Relaxed structures: Rh(001) on La-ended La2SiO5(010) (X1 oxyorthosilicate structure)

The metal film is strained to fit the substrate, and the learned potential PET-MAD placed it. DFT then relaxed the substrate's upper half and the film's two nearest planes, with the rest of the film rigid.

The substrate's slab alone (32 La, 80 O and 16 Si atoms), relaxed in r2SCAN+rVV10:
128
Lattice="-4.0787 8.806 0 -9.9839 -8.806 0 0 0 33.2546" pbc="T T F"
O -11.446 0.568 5.5
O -4.415 0.568 5.5
O -13.325 -1.573 5.8
O -6.294 -1.573 5.8
O -9.038 -1.347 6.141
O -2.007 -1.347 6.141
Si -12.601 -0.184 6.276
Si -5.57 -0.184 6.276
O -7.882 -3.72 6.354
O -4.929 5.086 6.354
La -10.292 -4.322 6.644
Si -7.695 -2.1 6.583
La -7.34 4.484 6.644
Si -4.742 6.706 6.583
O -9.726 -8.003 6.786
O -6.774 0.803 6.786
La -9.475 0.858 6.802
La -2.443 0.858 6.802
O -9.085 3.192 6.811
O -2.054 3.192 6.811
O -11.696 -0.582 7.728
O -4.664 -0.582 7.728
O -7.412 -1.964 8.183
O -4.46 6.842 8.183
La -6.79 -4.425 8.369
O -11.627 -3.222 8.367
O -4.596 -3.222 8.367
La -3.837 4.381 8.369
O -9.228 -5.228 8.479
O -6.275 3.578 8.479
Si -11.583 -1.703 8.93
Si -4.551 -1.703 8.93
O -10.855 1.915 8.947
O -3.824 1.915 8.947
La -9.043 -7.524 8.968
La -6.09 1.282 8.968
O -8.483 0.983 9.232
O -1.452 0.983 9.232
O -10.235 -1.723 9.864
O -3.204 -1.723 9.864
O -12.676 -1.216 10.015
O -5.644 -1.216 10.015
Si -9.661 1.766 10.079
Si -2.63 1.766 10.079
O -9.311 3.325 10.448
O -2.279 3.325 10.448
La -10.127 -4.197 10.467
O -7.836 -3.524 10.501
La -7.174 4.609 10.467
O -4.884 5.282 10.501
La -8.013 -1.155 10.564
La -5.06 7.651 10.564
O -9.37 -7.949 11.379
O -10.022 0.889 11.376
O -6.418 0.857 11.379
O -2.99 0.889 11.376
La -11.533 -0.974 12.122
La -4.502 -0.974 12.122
O -8.905 -5.452 12.268
La -6.604 -4.287 12.341
O -11.37 -3.4 12.32
O -4.338 -3.4 12.32
O -5.953 3.354 12.268
La -3.652 4.519 12.341
Si -9.089 -7.032 12.667
Si -6.136 1.774 12.667
O -6.701 -1.822 12.775
O -3.748 6.984 12.775
O -9.184 -1.235 12.915
O -2.152 -1.235 12.915
O -11.915 1.179 13.518
O -4.884 1.179 13.518
O -10.309 -7.014 13.766
Si -7.954 -1.801 13.836
O -7.357 1.792 13.766
Si -5.001 7.005 13.836
O -9.725 3.321 14.171
O -2.694 3.321 14.171
La -10.446 -4.507 14.269
O -8.139 -3.371 14.259
La -9.559 0.957 14.342
La -2.528 0.957 14.342
La -7.493 4.299 14.269
O -5.186 5.434 14.259
O -11.181 -0.894 15.052
O -4.149 -0.894 15.052
O -7.792 -0.828 15.122
O -4.84 7.978 15.122
La -8.987 -7.831 15.729
La -6.035 0.975 15.729
O -11.89 -3.336 15.907
O -4.859 -3.336 15.907
O -9.192 -5.487 16.047
O -6.239 3.319 16.047
La -6.935 -4.662 16.075
La -3.983 4.144 16.075
Si -11.5 -1.816 16.335
Si -4.468 -1.816 16.335
O -10.793 1.676 16.451
O -3.762 1.676 16.451
O -8.25 1.265 16.901
O -1.218 1.266 16.901
O -12.685 -1.013 17.196
O -5.654 -1.013 17.196
O -10.321 -2.007 17.457
O -3.29 -2.007 17.457
Si -9.66 1.666 17.665
Si -2.629 1.666 17.665
O -7.856 -3.444 17.801
La -8.113 -1.144 17.831
O -4.903 5.362 17.801
La -5.16 7.662 17.831
O -9.619 3.22 18.178
O -2.588 3.22 18.178
La -10.138 -4.536 18.257
La -7.186 4.27 18.257
O -9.922 0.523 18.777
O -2.891 0.523 18.777
La -11.718 -1.117 19.445
La -4.686 -1.117 19.445
O -11.522 -3.249 19.737
O -4.491 -3.249 19.737
O -6.896 -1.625 19.732
O -3.943 7.181 19.732
O -8.719 -5.205 19.755
La -6.812 -4.07 19.773
O -5.766 3.601 19.755
La -3.859 4.736 19.773

The strained film alone (68 Rh atoms), relaxed in r2SCAN+rVV10:
68
Lattice="-4.0787 8.806 0 -9.9839 -8.806 0 0 0 33.2546" pbc="T T F"
Rh -8.24 -5.574 22.122
Rh -10.962 -5.056 22.122
Rh -5.064 -3.502 22.122
Rh -7.786 -2.984 22.122
Rh -10.507 -2.466 22.122
Rh -1.888 -1.43 22.122
Rh -4.609 -0.912 22.122
Rh -7.331 -0.394 22.122
Rh -10.052 0.124 22.122
Rh -12.774 0.642 22.122
Rh -1.433 1.16 22.122
Rh -4.154 1.678 22.122
Rh -6.876 2.196 22.122
Rh -9.598 2.714 22.122
Rh -3.7 4.268 22.122
Rh -6.421 4.786 22.122
Rh -3.245 6.858 22.122
Rh -9.832 -6.609 23.932
Rh -6.655 -4.537 23.932
Rh -9.377 -4.019 23.932
Rh -12.098 -3.501 23.932
Rh -3.479 -2.465 23.932
Rh -6.2 -1.947 23.932
Rh -8.922 -1.429 23.932
Rh -11.643 -0.911 23.932
Rh -3.024 0.125 23.932
Rh -5.746 0.643 23.932
Rh -8.467 1.161 23.932
Rh -11.189 1.679 23.932
Rh -2.569 2.715 23.932
Rh -5.291 3.233 23.932
Rh -8.012 3.751 23.932
Rh -4.836 5.823 23.932
Rh -4.381 8.413 23.932
Rh -8.244 -5.573 25.809
Rh -10.966 -5.055 25.809
Rh -5.068 -3.501 25.809
Rh -7.789 -2.983 25.809
Rh -10.511 -2.465 25.809
Rh -1.891 -1.429 25.809
Rh -4.613 -0.911 25.809
Rh -7.334 -0.393 25.809
Rh -10.056 0.125 25.809
Rh -12.778 0.643 25.809
Rh -1.436 1.161 25.809
Rh -4.158 1.679 25.809
Rh -6.88 2.197 25.809
Rh -9.601 2.715 25.809
Rh -3.703 4.269 25.809
Rh -6.425 4.787 25.809
Rh -3.248 6.859 25.809
Rh -9.832 -6.609 27.703
Rh -6.656 -4.537 27.703
Rh -9.378 -4.019 27.703
Rh -12.099 -3.501 27.703
Rh -3.48 -2.465 27.703
Rh -6.201 -1.947 27.703
Rh -8.923 -1.429 27.703
Rh -11.644 -0.911 27.703
Rh -3.025 0.125 27.703
Rh -5.746 0.643 27.703
Rh -8.468 1.161 27.703
Rh -11.189 1.679 27.703
Rh -2.57 2.715 27.703
Rh -5.292 3.233 27.703
Rh -8.013 3.751 27.703
Rh -4.837 5.823 27.703
Rh -4.382 8.413 27.703
